Relaxed structures: AuTi on amorphous HfO2

The learned potential PET-MAD made the oxide and the electrode by melting and quenching. DFT then relaxed the atoms toward forces of 0.1 eV/Å.

A periodic stack of oxide and electrode (Au35Hf42O84Ti35), relaxed in r2SCAN:
196
Lattice="10.5 0 0 0 10.5 0 0 0 26.0565" pbc="T T T"
O 8.535 3.456 0.055
Hf 3.472 6.047 0.17
Hf 5 0.492 0.302
O 0.916 2.443 0.782
O 6.662 9.421 0.879
Hf 6.55 7.295 0.956
O 10.213 8.274 1.052
O 4.008 9.555 1.196
O 2.141 7.177 1.257
O 8.646 1.19 1.558
O 3.129 4.492 1.629
O 0.361 4.815 1.56
O 5.101 6.028 1.607
O 1.497 10.313 1.74
Hf 10.055 10.104 1.86
O 8.467 6.764 2.076
O 5.492 1.188 2.201
Hf 0.085 6.663 2.212
Hf 1.657 3.397 2.419
Hf 2.804 9.026 2.669
Hf 6.56 9.944 2.853
O 6.34 7.875 2.966
O 8.557 9.277 3.172
Hf 4.092 5.269 3.259
O 2.612 1.861 3.397
Hf 8.724 2.234 3.366
O 0.926 8.048 3.484
O 3.704 7.304 3.569
O 10.08 0.647 3.692
O 0.11 3.177 3.71
O 4.666 9.812 3.781
Hf 4.479 1.535 3.959
Hf 8.232 7.356 4.021
O 7.378 0.976 4.086
O 5.103 3.514 4.071
O 2.309 4.745 4.08
O 9.8 5.948 4.122
O 7.858 3.814 4.265
O 2.098 10.01 4.583
Hf 5.222 7.784 4.814
Hf 1.05 1.351 5.024
O 6.785 6.374 4.992
O 6.873 9.088 5.145
O 4.515 5.635 5.331
Hf 8.711 10.245 5.268
Hf 9.68 4.308 5.383
O 9.443 8.28 5.437
Hf 0.976 8.533 5.445
O 9.586 2.201 5.626
Hf 6.353 4.481 5.59
O 4.65 1.028 5.917
O 2.408 2.702 5.895
O 0.139 10.341 6.1
Hf 2.706 4.85 6.156
O 2.156 7.074 6.329
O 4.543 8.609 6.475
O 0.695 4.777 6.648
O 8.22 4.851 6.655
O 7.622 0.472 6.773
Hf 5.734 10.214 7.076
Ti 3.45 1.881 7.309
Ti 3.337 7.754 7.707
Au 5.871 3.043 8.032
Ti 8.137 1.59 8.233
Au 0.607 0.593 8.381
Au 5.041 5.739 8.418
Ti 7.886 4.752 8.536
Au 7.141 7.456 8.536
Ti 0.754 4.729 8.578
Au 3.279 10.176 8.804
Au 9.53 8.86 8.875
Au 3.127 3.789 9.003
Au 7.002 10.052 9.613
Au 9.841 2.982 9.729
Ti 5.104 1.243 9.91
Ti 4.925 8.078 9.991
Au 2.691 6.409 10.079
Au 10.4 6.617 10.099
Ti 1.833 1.796 10.255
Ti 1.451 8.884 10.312
Ti 9.36 0.315 10.653
Au 7.305 2.676 10.781
Au 6.687 5.486 10.918
Ti 8.149 7.756 11.079
Ti 4.49 4.067 11.401
Ti 1.36 4.277 11.434
Au 3.346 0.074 11.608
Ti 9.204 4.86 11.668
Au 6.098 9.239 12.102
Au 3.422 7.932 12.313
Ti 10.295 2.193 12.448
Ti 0.896 6.981 12.596
Au 5.321 1.85 12.748
Au 9.778 9.153 12.76
Ti 2.68 2.438 12.947
Au 7.929 0.75 12.973
Ti 5.687 6.489 13.195
Ti 7.154 3.834 13.297
Au 3.054 5.335 13.262
Ti 1.695 9.706 13.633
Au 8.712 6.404 13.785
Ti 0.362 4.441 14.042
Ti 4.564 9.714 14.135
Ti 7.564 8.857 14.446
Ti 4.802 4.017 14.638
Au 1.081 1.72 14.869
Au 8.885 2.735 14.908
Ti 3.126 7.555 15.012
Ti 0.224 7.83 15.121
Au 3.888 1.45 15.264
Ti 9.552 10.498 15.404
Ti 6.756 0.951 15.459
Au 5.733 7.368 15.663
Ti 7.345 5.003 15.797
Au 1.724 5.637 15.972
Ti 2.135 10.039 16.299
Au 8.427 7.27 16.633
Au 4.938 9.775 16.748
Au 2.621 3.195 17.122
Au 10.19 3.957 17.069
Au 4.714 5.205 17.133
Ti 5.511 2.415 17.179
Ti 8.479 1.782 17.51
Au 2.763 7.823 17.637
Au 0.644 1.39 17.697
Au 10.487 9.137 17.678
Ti 7.614 9.63 17.656
Ti 0.086 6.481 17.833
Au 7.297 4.097 18.267
Ti 6.124 7.304 18.39
O 5.012 1.742 19.012
O 8.18 0.609 19.119
Hf 4.066 3.491 19.407
O 6.374 9.174 19.356
O 0.049 5.756 19.644
Hf 1.019 3.801 19.796
O 2.733 4.985 19.92
Hf 6.288 0.636 20.027
O 7.299 6.812 20.028
O 4.782 7.232 19.995
Hf 9.998 0.405 20.128
O 10.175 2.414 20.494
O 2.67 2.455 20.498
O 1.41 10.385 20.68
O 5.19 4.503 20.845
Hf 9.089 6.45 20.822
O 9.689 8.826 20.958
Hf 6.227 8.084 21.23
O 7.034 1.994 21.336
Hf 3.814 6.044 21.288
O 8.577 4.553 21.413
O 4.819 0.668 21.569
Hf 2.866 0.857 21.733
Hf 1.161 8.605 21.703
O 2.051 6.832 21.765
Hf 6.736 3.877 21.896
O 0.846 4.048 21.943
O 6.975 9.909 21.877
O 9.519 0.722 22.152
Hf 9.729 2.83 22.501
O 10.208 6.712 22.541
O 7.812 7.474 22.459
O 2.895 9.391 22.462
O 4.83 7.495 22.604
O 3.28 4.813 22.91
Hf 8.831 9.352 22.934
Hf 6.332 0.999 23.225
O 5.344 2.874 23.325
Hf 1.283 5.526 23.289
O 0.37 9.185 23.389
O 2.385 1.688 23.502
O 6.934 5.107 23.472
O 7.869 2.663 23.591
O 9.789 4.534 23.846
Hf 8.627 6.321 24.081
Hf 3.844 8.574 24.126
O 7.877 0.089 24.217
Hf 3.573 3.315 24.245
O 5.037 10.259 24.351
O 10.402 2.17 24.506
O 2.37 7.079 24.523
O 8.998 8.198 24.661
O 1.953 4.394 25.036
Hf 6.722 3.956 25.104
O 2.23 9.605 25.143
O 0.009 6.233 25.283
Hf 0.58 8.261 25.291
Hf 1.548 0.988 25.428
Hf 8.634 1.431 25.528
O 6.486 1.818 25.545
O 4.763 4.416 25.463
O 4.852 7.438 25.575
O 7.414 5.913 25.743
O 10.198 -0.001 25.847
O 3.465 1.742 25.841
Hf 10.48 4.06 25.76

A periodic stack of oxide and electrode (Au35Hf42O84Ti35), relaxed in r2SCAN:
196
Lattice="10.5 0 0 0 10.5 0 0 0 25.9958" pbc="T T T"
O 6.825 8.676 0.013
Hf 5.367 3.088 0.236
Hf 7.496 0.089 0.258
O 4.522 1.138 0.455
O 9.513 7.503 0.494
O 7.1 1.986 0.769
Hf 2.592 7.311 1.042
O 1.051 5.513 1.07
O 3.851 8.925 1.07
O 9.303 9.973 1.134
O 3.783 3.3 1.581
O 7.027 6.585 1.679
Hf 5.597 8.093 1.677
O 2.215 0.831 1.816
O 9.496 3.017 1.772
Hf 0.137 1.17 1.965
O 6.048 3.962 2.04
O 4.123 6.423 2.032
O 6.462 9.975 2.027
Hf 9.944 8.137 2.424
O 1.52 8.216 2.424
Hf 4.044 1.387 2.47
Hf 0.172 4.509 2.69
Hf 7.549 2.76 2.763
O 9.452 6.115 2.796
Hf 4.225 4.672 3.013
O 0.793 2.599 3.392
O 8.274 8.358 3.433
O 0.222 10.208 3.407
O 8.607 1.062 3.515
O 2.19 4.935 3.517
O 6.002 1.543 3.6
Hf 7.549 6.289 3.726
O 5.86 8.028 3.838
O 3.73 10.394 3.762
Hf 7.185 10.062 3.948
O 8.069 4.254 4.012
O 3.626 2.665 4.153
Hf 1.945 9.411 4.287
O 5.54 5.309 4.455
O 0.302 7.672 4.465
O 3.054 7.65 4.732
O 0.241 4.679 4.968
Hf 1.832 3.143 5.128
Hf 9.96 0.733 5.224
Hf 1.612 6.28 5.163
O 1.553 1.13 5.271
Hf 4.49 1.096 5.518
O 8.525 6.479 5.523
O 5.921 10.123 5.517
Hf 4.782 8.392 5.562
O 8.629 9.76 5.582
O 9.307 2.476 5.829
O 0.74 9.542 5.984
O 3.339 9.82 6.009
O 2.948 4.921 6.073
Hf 8.937 4.364 6.203
Hf 9.674 8.107 6.234
O 4.869 2.859 6.495
Hf 5.138 4.913 6.47
O 5.381 7.004 6.82
O 7.038 4.386 6.979
O 0.896 6.806 6.993
Ti 2.075 0.305 7.116
Ti 2.034 5.297 8
Ti 3.915 2.423 8.145
Au 1.232 2.698 8.089
Au 4.471 10.162 8.486
Au 10.342 10.431 8.636
Au 8.323 7.259 8.651
Ti 5.609 7.518 8.838
Ti 6.82 3.894 8.948
Au 9.867 4.62 8.917
Ti 0.514 7.531 8.979
Au 4.379 5.112 9.249
Au 8.415 1.821 9.289
Au 2.99 7.855 9.513
Au 7.16 9.656 9.834
Ti 2.153 0.177 9.999
Ti 5.79 1.474 10.041
Au 3.094 2.919 10.603
Ti 1.511 5.425 10.637
Au 0.352 2.283 10.809
Au 6.731 5.874 10.807
Au 9.886 9.087 11.049
Ti 9.358 6.483 11.077
Ti 4.666 9.464 11.069
Ti 8.637 3.793 11.29
Ti 4.176 6.739 11.599
Ti 5.507 3.695 11.713
Ti 8.468 0.884 11.882
Ti 1.935 8.629 12.085
Ti 7.021 8.238 12.214
Ti 3.186 1.011 12.473
Au 5.761 1.225 12.75
Au 0.505 0.42 12.972
Au 3.03 4.449 13.009
Au 0.471 5.896 13.107
Ti 0.294 3.224 13.306
Ti 8.21 5.809 13.467
Au 7.742 3.028 13.641
Ti 9.451 8.41 13.608
Au 4.423 8.951 13.614
Au 5.379 5.976 13.783
Ti 2.685 7.047 14.274
Au 7.224 10.041 14.307
Ti 5.042 3.368 14.551
Au 2.341 2.023 14.733
Ti 9.277 0.957 14.923
Ti 1.76 9.579 14.924
Ti 6.917 7.595 15.314
Ti 4.775 0.417 15.353
Au 1.752 4.743 15.556
Ti 10.284 6.698 15.615
Au 9.577 3.494 15.793
Au 7.02 4.876 15.88
Au 6.848 1.9 16.283
Au 9.822 9.202 16.368
Au 4.29 5.83 16.6
Au 4.703 8.594 16.589
Au 3.975 2.835 16.924
Ti 2.175 7.631 16.935
Au 2.743 0.324 17.116
Ti 7.263 9.766 17.26
Ti 1.236 2.676 17.367
Au 8.209 7.014 17.564
Au 9.398 1.309 17.687
Au 10.465 5.237 17.808
Ti 5.801 4.124 18.347
Ti 0.707 10.236 18.47
Ti 2.675 4.796 18.599
Ti 5.802 6.733 18.808
Au 0.352 7.733 18.803
O 7.535 3.599 19.07
O 6.734 10.106 19.119
O 1.733 2.956 19.345
Hf 7.378 1.586 19.496
Hf 3.413 1.771 19.575
O 5.377 2.476 19.68
O 4.643 5.188 19.666
Hf 8.197 5.174 20.081
O 4.6 7.808 20.16
O 0.791 0.341 20.329
O 3.817 0.021 20.356
O 2.147 5.474 20.436
Hf 0.057 2.352 20.484
O 10.097 4.343 20.54
O 7.085 6.856 20.494
Hf 5.46 9.581 20.566
O 8.697 1.732 21.012
Hf 3.789 6.306 21.171
O 9.764 7.545 21.203
O 6.293 0.941 21.447
Hf 0.271 9.266 21.481
O 3.469 2.481 21.619
O 7.017 4.224 21.556
Hf 0.486 5.927 21.575
Hf 5.453 2.973 21.735
O 1.83 7.726 21.841
O 8.825 9.727 22.055
O 0.877 2.288 22.341
O 8.924 5.627 22.333
Hf 7.979 7.596 22.258
O 6.244 8.836 22.328
O 4.376 4.722 22.471
Hf 7.777 0.893 22.919
O 1.502 5.043 23.093
O 4.141 7.248 23.096
Hf 2.571 3.234 23.302
O 0.793 9.766 23.427
O 6.385 2.634 23.48
Hf 7.785 4.281 23.529
O 8.93 2.567 23.568
O 6.718 6.387 23.612
Hf 2.305 8.034 23.805
O 0.405 7.207 24.09
Hf 0.207 1.626 24.196
O 8.447 8.063 24.22
Hf 5.571 8.738 24.232
O 2.447 1.469 24.311
O 6.502 0.073 24.396
Hf 4.714 5.635 24.351
O 3.734 9.488 24.355
O 9.015 0.276 24.633
O 3.934 3.797 24.846
O 0.836 3.41 24.855
O 9.011 5.204 25.032
Hf 0.554 5.386 25.082
O 2.712 6.405 25.129
Hf 10.068 8.972 25.1
O 6.418 4.643 25.268
O 5.262 7.088 25.638
Hf 7.66 6.656 25.674
O 1.615 8.79 25.744
Hf 2.733 0.173 25.838
O 0.656 0.748 25.981

A periodic stack of oxide and electrode (Au35Hf42O84Ti35), relaxed in r2SCAN:
196
Lattice="10.5 0 0 0 10.5 0 0 0 26.4497" pbc="T T T"
O 8.409 10.217 0.044
O 5.977 0.61 0.094
Hf 3.02 9.767 0.343
O 0.938 0.123 0.369
O 4.118 5.782 0.633
Hf 6.576 9.212 0.608
O 9.183 5.143 0.846
Hf 0.516 4.11 0.88
O 6.576 4.897 0.92
O 1.404 6.035 0.99
O 7.625 2.182 1.125
O 7.146 7.369 1.337
Hf 0.468 8.024 1.263
Hf 9.768 0.871 1.429
O 4.5 2.889 1.592
O 3.663 0.439 1.827
O 9.854 2.919 1.897
O 2.272 8.754 1.948
Hf 5.86 1.391 2.047
Hf 5.471 6.302 2.11
O 9.76 9.357 2.14
Hf 8.069 3.991 2.209
O 1.924 3.905 2.375
O 6.995 10.084 2.397
O 4.954 8.234 2.495
O 1.023 1.187 2.66
Hf 2.831 2.124 2.95
Hf 2.199 5.803 3.124
O 0.509 7.068 3.09
O 6.783 2.713 3.432
O 4.162 5.473 3.44
O 9.092 0.939 3.51
O 6.692 5.311 3.496
Hf 3.636 9.364 3.492
O 4.982 0.691 3.808
O 9.197 4.728 3.76
Hf 8.395 9.467 3.767
O 2.696 7.636 4.333
O 8.696 7.625 4.397
O 2.571 0.508 4.483
Hf 0.447 0.905 4.586
O 3.769 2.975 4.616
O 1.208 2.795 4.819
Hf 5.43 4.196 4.879
O 1.422 5.297 4.892
Hf 7.663 1.735 5.045
O 0 9.441 4.955
Hf 7.791 6.041 5.128
Hf 0.431 7.47 5.091
O 7.413 10.323 5.25
Hf 10.029 3.976 5.493
O 4.315 9.298 5.543
O 7.808 3.893 5.616
O 5.883 6.657 5.663
Hf 4.338 0.902 5.764
O 9.541 1.945 5.781
O 5.867 2.301 5.914
O 4 5.176 6.131
O 9.694 6.07 6.122
Hf 3.886 7.385 6.102
Hf 2.476 3.793 6.198
O 1.784 7.454 6.72
O 2.865 1.857 6.835
O 0.739 3.874 7.196
Ti 5.834 5.753 7.548
Ti 7.372 3.839 7.551
Ti 8.988 6.041 7.957
Ti 1.703 7.506 8.613
Ti 2.968 1.664 8.714
Ti 10.012 3.615 8.656
Au 7.225 7.814 8.705
Au 5.593 1.798 8.777
Au 3.857 4.337 8.963
Au 4.275 7.355 8.952
Ti 4.924 9.833 9.328
Au 1.982 9.855 9.513
Au 7.533 10.393 9.778
Au 10.19 1.015 9.887
Au 0.323 5.703 9.965
Ti 9.717 8.617 10.004
Au 7.859 2.655 10.108
Ti 8.098 5.289 10.367
Au 1.585 3.167 10.47
Ti 5.197 3.228 11.027
Au 5.586 5.908 11.011
Ti 2.854 5.628 11.142
Au 3.564 0.999 11.251
Ti 6.81 8.238 11.26
Ti 3.736 8.621 11.459
Au 1.217 7.857 11.662
Ti 1.123 0.153 11.908
Ti 9.714 2.908 12.102
Ti 8.677 10.379 12.269
Ti 5.808 0.019 12.478
Au 9.011 7.487 12.477
Ti 0.114 5.306 12.652
Au 7.14 2.483 12.865
Ti 2.225 3.5 12.943
Ti 7.622 5.257 13.025
Ti 4.704 4.971 13.306
Au 5.054 7.633 13.468
Au 4.409 2.188 13.601
Ti 2.237 6.336 13.838
Au 2.738 9.44 13.872
Au 0.197 1.347 14.017
Ti 10.443 9.134 14.106
Ti 7.418 8.608 14.263
Ti 8.091 0.672 14.931
Au 8.596 3.639 14.962
Au 5.299 0.044 15.051
Ti 0.749 3.771 15.115
Au 10.103 6.32 15.079
Au 6.242 5.71 15.343
Ti 2.578 1.321 15.516
Ti 5.963 2.889 15.547
Au 3.417 4.246 15.452
Ti 4.072 7.306 15.97
Au 1.556 8.211 16.138
Au 9.529 9.362 16.625
Au 10.178 1.621 16.77
Ti 1.684 5.679 16.955
Au 6.792 9.276 16.96
Au 8.324 6.819 17.216
Au 7.397 1.534 17.438
Au 3.781 9.701 17.366
Au 4.544 1.862 17.532
Au 1.961 3.072 17.627
Au 7.142 4.321 17.563
Ti 9.828 4.43 17.576
Au 5.611 7.022 18.019
Ti 1.236 10.163 18.03
Ti 4.149 4.725 18.115
Ti 0.09 7.377 18.448
Ti 2.947 7.378 18.732
O 9.771 4.499 19.626
O 1.018 0.071 19.845
O 4.772 4.262 19.847
Hf 1.291 4.81 19.97
O 1.406 6.861 20.035
O 6.944 6.422 20.195
Hf 7.819 4.531 20.276
O 9.655 8.136 20.357
O 4.326 0.776 20.582
O 3.9 8.082 20.577
O 7.244 2.532 20.675
Hf 1.051 8.704 20.793
O 1.942 3.093 20.862
Hf 4.852 6.137 20.856
Hf 5.157 2.591 20.959
O 7.107 9.693 21.233
Hf 7.923 7.781 21.347
Hf 5.021 9.597 21.34
Hf 1.209 1.356 21.415
O 9.822 1.182 21.749
O 6.156 4.523 21.894
O 3.284 5.492 21.867
O 8.546 5.571 21.998
Hf 7.871 1.133 22.138
O 0.657 4.878 22.064
O 2.063 10.075 22.119
O 5.918 7.572 22.316
O 3.976 2.952 22.544
O 5.81 1.244 22.609
O 1.004 7.698 22.699
Hf 2.398 4.219 23.038
O 8.878 7.911 23.143
Hf 10.194 6.14 23.224
O 4.403 9.577 23.292
O 1.782 2.059 23.392
O 8.095 2.671 23.455
Hf 7.256 4.494 23.579
Hf 4.031 1.28 23.68
Hf 2.154 8.916 23.804
O 7.896 0.152 23.977
O 3.455 7.295 24.178
Hf 5.395 7.789 24.257
O 0.303 9.945 24.26
O 1.149 5.451 24.54
O 8.816 5.384 24.57
O 3.555 4.625 24.801
O 6.185 5.935 24.773
Hf 9.038 9.163 24.767
O 2.726 0.128 24.943
Hf 0.915 1.322 25.147
O 6.592 3.399 25.244
O 4.337 2.19 25.283
O 7.146 8.236 25.281
Hf 7.605 1.615 25.483
Hf 2.627 6.213 25.7
O 9.594 1.845 25.812
O 1.841 8.199 25.894
O 1.519 2.956 26.146
O 9.59 7.656 26.141
O 4.706 8.75 26.146
Hf 4.881 3.899 26.216
Hf 7.903 6.276 26.199

A periodic stack of oxide and electrode (Au35Hf42O84Ti35), relaxed in r2SCAN:
196
Lattice="10.5 0 0 0 10.5 0 0 0 26.0457" pbc="T T T"
Hf 5.391 4.679 0.048
O 9.267 0.645 0.099
Hf 2.872 7.418 0.248
O 8.816 8.576 0.171
O 4.588 0.598 0.278
Hf 3.016 2.196 0.381
O 1.054 1.638 0.769
Hf 7.094 7.453 0.756
O 8.545 3.144 0.973
O 8.835 6.225 1.068
O 1.149 6.672 1.212
O 7.001 10.382 1.231
O 5.271 3.037 1.468
O 3.685 6.022 1.467
O 2.914 9.114 1.496
O 5.376 8.09 1.742
Hf 7.066 1.964 1.778
O 2.823 3.683 1.795
O 6.452 5.638 1.753
O 0.408 9.708 1.785
Hf 4.801 10.058 1.963
Hf 8.945 9.744 2.156
O 3.159 1.159 2.407
O 0.089 3.987 2.372
Hf 8.619 4.728 2.358
Hf 1.824 5.318 2.526
O 7.869 8.106 2.699
O 8.534 1.015 2.984
Hf 4.986 6.354 3.07
Hf 1.879 10.192 3.129
O 5.631 1.124 3.196
O 7.31 3.362 3.16
Hf 4.167 2.857 3.254
O 3.025 6.513 3.908
O 5.184 4.571 4.03
O 3.979 9.782 3.994
O 0.736 1.122 4.063
Hf 0.538 3.081 4.207
O 2.489 3.794 4.19
O 0.494 5.438 4.264
O 8.143 5.527 4.313
O 9.479 9.401 4.256
O 5.654 7.505 4.56
Hf 7.616 8.005 4.663
O 1.654 8.878 4.694
Hf 8.797 0.863 5.014
O 9.219 3 4.958
Hf 6.89 3.819 5.122
O 7.18 9.903 5.102
Hf 5.466 0.493 5.343
O 4.46 2.308 5.269
Hf 3.531 8.273 5.447
O 7.072 1.829 5.493
Hf 2.251 5.35 5.627
Hf 9.583 5.404 5.981
O 9.003 7.409 5.982
Hf 0.114 8.743 6.031
O 0.761 3.927 6.222
O 3.735 6.5 6.408
O 0.819 6.703 6.4
O 4.838 9.383 6.443
O 9.889 0.129 6.635
O 7.824 4.551 6.754
Ti 4.288 3.071 7.062
Ti 1.647 3.658 7.92
Ti 3.822 5.644 8.135
Au 2.08 9.015 8.083
Au 5.626 1.34 8.321
Ti 1.124 6.601 8.318
Au 2.654 1.236 8.449
Ti 6.755 4.353 8.377
Au 6.242 7.004 8.369
Ti 4.775 9.389 8.368
Ti 10.461 0.425 8.489
Au 7.471 9.414 8.825
Au 9.361 5.686 9.342
Au 10.086 8.517 9.436
Au 10.161 3.014 9.477
Au 7.944 1.478 9.774
Au 4.033 3.454 9.824
Au 1.694 4.966 10.272
Au 3.109 9.985 10.54
Ti 7.596 7.231 10.643
Ti 2.919 7.382 10.553
Au 5.223 5.832 10.821
Ti 1.829 2.076 10.977
Ti 5.848 2.166 11.185
Au 7.638 4.228 11.239
Au 5.862 9.893 11.168
Ti 8.493 9.735 11.481
Ti 0.178 7.159 11.766
Ti 9.429 1.866 11.93
Au 0.656 10.148 11.911
Ti 10.281 4.422 11.994
Ti 2.633 5.334 12.633
Ti 5.077 7.88 12.695
Ti 3.896 0.172 12.895
Au 3.721 2.864 12.859
Ti 2.178 8.144 13.139
Au 8.11 7.293 13.242
Ti 5.969 5.037 13.272
Au 6.477 2.221 13.659
Ti 0.906 2.705 13.816
Ti 8.661 3.676 14.12
Ti 9.975 8.829 14.248
Au 9.044 0.86 14.282
Ti 0.314 5.906 14.27
Ti 6.442 10.021 14.298
Au 1.569 0.139 14.668
Au 3.87 6.371 14.673
Ti 3.978 9.155 15.097
Ti 4.405 1.498 15.291
Au 2.711 3.961 15.31
Ti 6.255 7.439 15.306
Au 8.164 5.703 15.621
Au 1.69 7.881 15.849
Au 5.912 3.983 15.872
Au 0.01 4.003 16.261
Au 8.358 9.709 16.381
Au 6.824 1.557 16.862
Ti 9.619 1.536 17.105
Ti 5.559 9.754 17.052
Au 2.936 0.183 17.227
Au 9.836 7.102 17.25
Au 4.169 7.31 17.346
Ti 0.426 9.564 17.368
Ti 8.17 3.848 17.551
Ti 1.6 5.818 17.559
Au 3.856 4.559 17.802
Au 7.206 7.707 17.8
Ti 4.535 2.1 18.112
Au 1.712 2.786 18.127
Ti 6.126 5.454 18.317
O 9.24 1.681 18.958
O 7.525 4.426 19.301
O 0.442 9.422 19.284
O 1.502 6.137 19.522
Hf 0.594 0.926 19.846
Hf 7.365 1.209 19.81
O 5.223 1.859 19.904
Hf 10.435 7.553 19.998
O 5.621 5.967 20.189
Hf 3.666 6.431 20.252
O 3.662 8.41 20.318
O 6.239 10 20.34
O 8.48 7.73 20.578
Hf 0.918 4.343 20.692
O 2.69 1.002 20.788
O 8.697 10.493 20.777
O 2.959 4.581 20.949
O 9.717 5.496 20.893
Hf 7.578 5.838 20.872
Hf 4.271 10.076 21.072
O 0.012 2.548 21.189
Hf 3.963 2.839 21.288
O 7.534 1.996 21.692
O 0.944 7.711 21.676
Hf 7.423 9.055 21.72
O 0.499 0.146 21.808
O 6.769 7.155 22.348
Hf 9.378 1.199 22.438
O 5.163 3.785 22.492
O 7.703 4.649 22.483
O 3.645 6.755 22.507
O 4.377 1.135 22.667
O 0.946 4.811 22.701
O 5.482 9.259 22.713
O 2.918 9.616 22.746
O 2.504 2.871 22.751
Hf 2.007 0.951 22.885
Hf 2.07 7.831 23.216
Hf 9.537 4.994 23.282
O 8.43 9.971 23.294
Hf 6.729 2.964 23.367
O 8.998 2.818 23.835
O 9.488 6.869 23.826
Hf 5.36 7.271 23.819
Hf 2.662 4.515 24.035
O 0.26 1.094 24.134
Hf 4.608 10.398 24.329
O 6.456 1.058 24.412
O 1.742 6.326 24.726
O 3.81 8.426 24.769
O 2.61 0.602 24.892
O 4.148 5.843 24.893
O 4.05 3.359 25.143
O 1.076 8.57 25.128
O 6.274 8.825 25.144
O 6.75 3.729 25.16
Hf 7.721 10.196 25.162
O 1.574 3.451 25.297
O 9.944 4.808 25.266
O 6.504 6.334 25.259
Hf 10.107 2.802 25.669
Hf 10.206 6.85 25.674
Hf 0.728 10.437 25.829
